Relaxed crystal structures

LiHfGe2 (P4/nmm), relaxed in r2SCAN:
{"group": "P4/nmm", "origin": 2, "cell": {"a": 3.763, "c": 9.519}, "sites": [["Hf", "2c", 0.25, 0.25, 0.2725], ["Li", "2a", 0.75, 0.25, 0], ["Ge", "2b", 0.75, 0.25, 0.5], ["Ge", "2c", 0.25, 0.25, 0.8129]]}
